Relaxed structures: R-3m YOF(0001) on Fm-3m PbSe(111)

8 cells of YOF(0001) on 6 of PbSe(111), with [1-210] along [11-2]; the film is strained by −0.6% and −0.6% in the plane and +0.7% along its normal. The learned potential PET-MAD placed the film on the substrate, for up to three pairs of terminations. DFT then relaxed up to 6 Å on each side of the interface, with the rest of the substrate held and the rest of the film rigid, and the same atoms of each slab alone.

The interface (48 F, 48 O, 42 Pb, 42 Se and 48 Y atoms), relaxed in r2SCAN+rVV10:
228
Lattice="-6.5178 -3.763 0 6.5178 -11.2891 0 0 0 57.6" pbc="T T F"
Pb 2.068 -8.842 6.659
Pb -0.104 -5.079 6.659
Pb -2.277 -1.316 6.659
Se 4.255 -10.086 8.035
Se 2.083 -6.323 8.035
Se -0.09 -2.56 8.035
Se 2.237 -13.753 8.154
Se 0.064 -9.99 8.154
Se -2.109 -6.227 8.154
Pb 2.114 -11.316 9.834
Pb -0.058 -7.553 9.834
Pb -2.231 -3.79 9.834
Pb 4.334 -7.538 9.971
Pb 2.162 -3.776 9.971
Pb -0.011 -0.013 9.971
Se -0.051 -12.574 11.659
Se 4.399 -12.51 11.727
Se -2.224 -8.81 11.659
Se 2.226 -8.747 11.727
Se -4.397 -5.048 11.659
Se 0.054 -4.984 11.727
Pb 0 -10.035 13.469
Pb 4.345 -10.035 13.469
Pb -2.173 -6.272 13.469
Pb 2.173 -6.272 13.469
Pb -4.345 -2.509 13.469
Pb 0 -2.509 13.469
Se 2.173 -11.289 15.243
Se 0 -7.526 15.243
Se 4.345 -7.526 15.243
Se -2.173 -3.763 15.243
Se 2.173 -3.763 15.243
Se 0 0 15.243
Pb 0 -12.543 17.017
Pb -2.173 -8.78 17.017
Pb 2.173 -8.78 17.017
Pb -4.345 -5.017 17.017
Pb 0 -5.017 17.017
Pb -2.173 -1.254 17.017
Se 0 -10.035 18.791
Se 4.345 -10.035 18.791
Se -2.173 -6.272 18.791
Se 2.173 -6.272 18.791
Se -4.345 -2.509 18.791
Se 0 -2.509 18.791
Pb 2.173 -11.289 20.565
Pb 0 -7.526 20.565
Pb 4.345 -7.526 20.565
Pb -2.173 -3.763 20.565
Pb 2.173 -3.763 20.565
Pb 0 0 20.565
Se 0 -12.543 22.339
Se -2.173 -8.78 22.339
Se 2.173 -8.78 22.339
Se -4.345 -5.017 22.339
Se 0 -5.017 22.339
Se -2.173 -1.254 22.339
Pb 0 -10.035 24.113
Pb 4.345 -10.035 24.113
Pb -2.173 -6.272 24.113
Pb 2.173 -6.272 24.113
Pb -4.345 -2.509 24.113
Pb 0 -2.509 24.113
Se 2.154 -11.307 25.848
Se 0.019 -15.027 25.902
Se -2.153 -11.29 25.887
Se -4.314 -7.508 25.919
Se -0.046 -7.547 25.858
Se -2.227 -3.793 25.873
Pb 0.024 -12.534 27.565
Pb -2.166 -8.784 27.569
Pb -4.335 -5.008 27.568
Pb 2.244 -8.731 27.723
Pb 0.065 -4.978 27.746
Pb -2.095 -1.217 27.741
Se 4.386 -10 29.323
Se -2.198 -6.311 29.348
Se 2.14 -6.301 29.432
Se 2.183 -13.729 29.521
Se -0.089 -2.561 29.511
Se 0.074 -10.018 29.608
Pb 2.392 -11.172 30.802
Pb 0.034 -7.434 30.784
Pb -2.164 -3.811 30.78
F 1.131 -11.953 33.337
F -2.082 -10.053 33.335
F 4.422 -10.06 33.33
F 1.216 -8.224 33.29
F -2.087 -6.284 33.307
F -5.34 -4.405 33.334
F 1.153 -4.415 33.317
F -2.086 -2.46 33.302
Y 0.082 -13.824 34.379
Y 3.35 -11.927 34.413
Y 0.07 -10.064 34.391
Y -3.175 -8.182 34.358
Y 3.351 -8.177 34.38
Y 0.077 -6.269 34.389
Y -3.19 -4.415 34.389
Y 0.098 -2.517 34.37
O -0.991 -8.163 34.943
O 2.248 -6.299 34.947
O -1.015 -4.391 34.945
O -1.007 -11.943 34.968
O 2.249 -10.06 34.965
O -4.255 -6.297 34.952
O -4.255 -2.524 34.961
O -0.999 -0.646 34.97
O 0.088 -13.818 36.647
O 0.076 -10.052 36.647
O -3.172 -8.179 36.626
O 3.339 -8.172 36.643
O 0.078 -6.279 36.641
O -3.179 -4.413 36.646
O 0.091 -2.529 36.639
O 3.345 -11.933 36.661
Y -1.006 -11.939 37.218
Y 2.251 -10.051 37.218
Y -1.005 -8.169 37.207
Y -4.258 -6.298 37.212
Y 2.256 -6.291 37.207
Y -1.005 -4.4 37.211
Y -4.263 -2.528 37.218
Y -0.995 -0.647 37.22
F 1.167 -11.934 38.273
F -2.093 -10.05 38.271
F 4.43 -10.051 38.274
F 1.166 -8.167 38.268
F -2.09 -6.294 38.269
F -5.346 -4.412 38.274
F 1.174 -4.41 38.269
F -2.085 -2.53 38.272
F -1.003 -11.935 39.634
F 2.256 -10.053 39.634
F -1.003 -8.172 39.634
F -4.262 -6.29 39.634
F 2.256 -6.29 39.634
F -1.003 -4.409 39.634
F -4.262 -2.527 39.634
F -1.003 -0.645 39.634
Y 1.17 -11.934 40.693
Y -2.089 -10.053 40.693
Y 4.429 -10.053 40.693
Y 1.17 -8.171 40.693
Y -2.089 -6.29 40.693
Y -5.348 -4.408 40.693
Y 1.17 -4.408 40.693
Y -2.089 -2.527 40.693
O 0.083 -13.816 41.258
O 3.342 -11.935 41.258
O 0.083 -10.053 41.258
O -3.176 -8.172 41.258
O 3.342 -8.172 41.258
O 0.083 -6.29 41.258
O -3.176 -4.409 41.258
O 0.083 -2.527 41.258
O 1.17 -11.935 42.978
O -2.089 -10.053 42.978
O 4.429 -10.053 42.978
O 1.17 -8.171 42.978
O -2.089 -6.29 42.978
O -5.348 -4.409 42.978
O 1.17 -4.409 42.978
O -2.089 -2.527 42.978
Y 0.084 -13.816 43.542
Y 3.343 -11.934 43.542
Y 0.084 -10.053 43.542
Y -3.175 -8.171 43.542
Y 3.343 -8.171 43.542
Y 0.084 -6.29 43.542
Y -3.175 -4.408 43.542
Y 0.084 -2.527 43.542
F -1.003 -11.935 44.601
F 2.256 -10.054 44.601
F -1.003 -8.172 44.601
F -4.261 -6.291 44.601
F 2.256 -6.291 44.601
F -1.003 -4.409 44.601
F -4.261 -2.528 44.601
F -1.003 -0.646 44.601
F 0.084 -13.816 45.956
F 3.343 -11.935 45.956
F 0.084 -10.053 45.956
F -3.175 -8.172 45.956
F 3.343 -8.172 45.956
F 0.084 -6.29 45.956
F -3.175 -4.409 45.956
F 0.084 -2.527 45.956
Y -1.003 -11.934 47.025
Y 2.256 -10.052 47.025
Y -1.003 -8.171 47.025
Y -4.262 -6.289 47.025
Y 2.256 -6.289 47.025
Y -1.003 -4.408 47.025
Y -4.262 -2.526 47.025
Y -1.003 -0.645 47.025
O 1.17 -11.935 47.596
O -2.089 -10.054 47.596
O 4.428 -10.054 47.596
O 1.17 -8.172 47.596
O -2.089 -6.291 47.596
O -5.348 -4.409 47.596
O 1.17 -4.409 47.596
O -2.089 -2.528 47.596
O -1.001 -11.936 49.282
O 2.258 -10.055 49.282
O -1.001 -8.173 49.282
O -4.26 -6.291 49.282
O 2.258 -6.292 49.282
O -1.001 -4.41 49.282
O -4.26 -2.528 49.282
O -1.001 -0.647 49.282
Y 1.171 -11.936 49.862
Y -2.088 -10.055 49.862
Y 4.43 -10.055 49.862
Y 1.171 -8.173 49.862
Y -2.088 -6.292 49.862
Y -5.347 -4.41 49.862
Y 1.171 -4.41 49.862
Y -2.088 -2.529 49.862
F 0.085 -13.816 50.937
F 3.344 -11.934 50.937
F 0.085 -10.053 50.937
F -3.173 -8.171 50.937
F 3.344 -8.171 50.937
F 0.085 -6.29 50.937
F -3.173 -4.408 50.937
F 0.085 -2.526 50.937

The strained slab of R-3m YOF(0001) alone (48 F, 48 O and 48 Y atoms), relaxed in r2SCAN+rVV10:
144
Lattice="-6.5178 -3.763 0 6.5178 -11.2891 0 0 0 30.72" pbc="T T F"
F 1.172 -11.933 6.554
F -2.087 -10.051 6.554
F 4.431 -10.051 6.554
F 1.172 -8.17 6.554
F -2.087 -6.288 6.554
F -5.346 -4.407 6.554
F 1.172 -4.407 6.554
F -2.087 -2.525 6.554
Y 0.085 -13.815 7.63
Y 3.344 -11.933 7.63
Y 0.085 -10.052 7.63
Y -3.173 -8.17 7.63
Y 3.344 -8.17 7.63
Y 0.085 -6.289 7.63
Y -3.173 -4.407 7.63
Y 0.085 -2.526 7.63
O -1.001 -11.933 8.204
O 2.258 -10.052 8.204
O -1.001 -8.17 8.204
O -4.26 -6.288 8.204
O 2.258 -6.289 8.204
O -1.001 -4.407 8.204
O -4.26 -2.525 8.204
O -1.001 -0.644 8.204
O 0.085 -13.815 9.889
O 3.344 -11.933 9.889
O 0.085 -10.052 9.889
O -3.173 -8.17 9.889
O 3.344 -8.17 9.889
O 0.085 -6.289 9.889
O -3.173 -4.407 9.889
O 0.085 -2.526 9.889
Y -1.001 -11.933 10.461
Y 2.258 -10.052 10.461
Y -1.001 -8.17 10.461
Y -4.26 -6.289 10.461
Y 2.258 -6.289 10.461
Y -1.001 -4.407 10.461
Y -4.26 -2.526 10.461
Y -1.001 -0.644 10.461
F 1.171 -11.933 11.52
F -2.087 -10.052 11.52
F 4.43 -10.052 11.52
F 1.171 -8.17 11.52
F -2.087 -6.289 11.52
F -5.346 -4.407 11.52
F 1.171 -4.407 11.52
F -2.087 -2.526 11.52
F -1.001 -11.934 12.887
F 2.258 -10.052 12.887
F -1.001 -8.171 12.887
F -4.259 -6.289 12.887
F 2.258 -6.289 12.887
F -1.001 -4.408 12.887
F -4.26 -2.526 12.887
F -1.001 -0.644 12.887
Y 1.172 -11.933 13.946
Y -2.087 -10.052 13.946
Y 4.431 -10.052 13.946
Y 1.172 -8.17 13.946
Y -2.087 -6.289 13.946
Y -5.346 -4.407 13.946
Y 1.172 -4.407 13.946
Y -2.087 -2.526 13.946
O 0.085 -13.816 14.511
O 3.344 -11.934 14.511
O 0.085 -10.052 14.511
O -3.174 -8.171 14.511
O 3.344 -8.171 14.511
O 0.085 -6.289 14.511
O -3.174 -4.408 14.511
O 0.085 -2.526 14.511
O 1.172 -11.934 16.23
O -2.087 -10.052 16.23
O 4.431 -10.052 16.23
O 1.172 -8.171 16.23
O -2.087 -6.289 16.23
O -5.346 -4.407 16.23
O 1.172 -4.407 16.23
O -2.087 -2.526 16.23
Y 0.086 -13.815 16.795
Y 3.345 -11.933 16.795
Y 0.086 -10.052 16.795
Y -3.173 -8.17 16.795
Y 3.345 -8.17 16.795
Y 0.086 -6.289 16.795
Y -3.173 -4.407 16.795
Y 0.086 -2.526 16.795
F -1 -11.934 17.854
F 2.258 -10.053 17.854
F -1 -8.171 17.854
F -4.259 -6.29 17.854
F 2.258 -6.29 17.854
F -1 -4.408 17.854
F -4.259 -2.527 17.854
F -1 -0.645 17.854
F 0.086 -13.815 19.208
F 3.345 -11.934 19.208
F 0.086 -10.052 19.208
F -3.173 -8.171 19.208
F 3.345 -8.171 19.208
F 0.086 -6.289 19.208
F -3.173 -4.408 19.208
F 0.086 -2.526 19.208
Y -1.001 -11.933 20.278
Y 2.258 -10.051 20.278
Y -1.001 -8.17 20.278
Y -4.26 -6.288 20.278
Y 2.258 -6.288 20.278
Y -1.001 -4.407 20.278
Y -4.26 -2.525 20.278
Y -1.001 -0.644 20.278
O 1.172 -11.934 20.849
O -2.087 -10.053 20.849
O 4.431 -10.053 20.849
O 1.172 -8.171 20.849
O -2.087 -6.29 20.849
O -5.346 -4.408 20.849
O 1.172 -4.408 20.849
O -2.087 -2.527 20.849
O -0.999 -11.935 22.535
O 2.26 -10.053 22.535
O -0.999 -8.172 22.535
O -4.258 -6.29 22.535
O 2.26 -6.291 22.535
O -0.999 -4.409 22.535
O -4.258 -2.527 22.535
O -0.999 -0.646 22.535
Y 1.173 -11.935 23.114
Y -2.086 -10.054 23.114
Y 4.432 -10.054 23.114
Y 1.173 -8.172 23.114
Y -2.086 -6.291 23.114
Y -5.345 -4.409 23.114
Y 1.173 -4.409 23.114
Y -2.086 -2.528 23.114
F 0.088 -13.815 24.19
F 3.346 -11.933 24.19
F 0.088 -10.052 24.19
F -3.171 -8.17 24.19
F 3.346 -8.17 24.19
F 0.088 -6.288 24.19
F -3.171 -4.407 24.19
F 0.088 -2.526 24.19
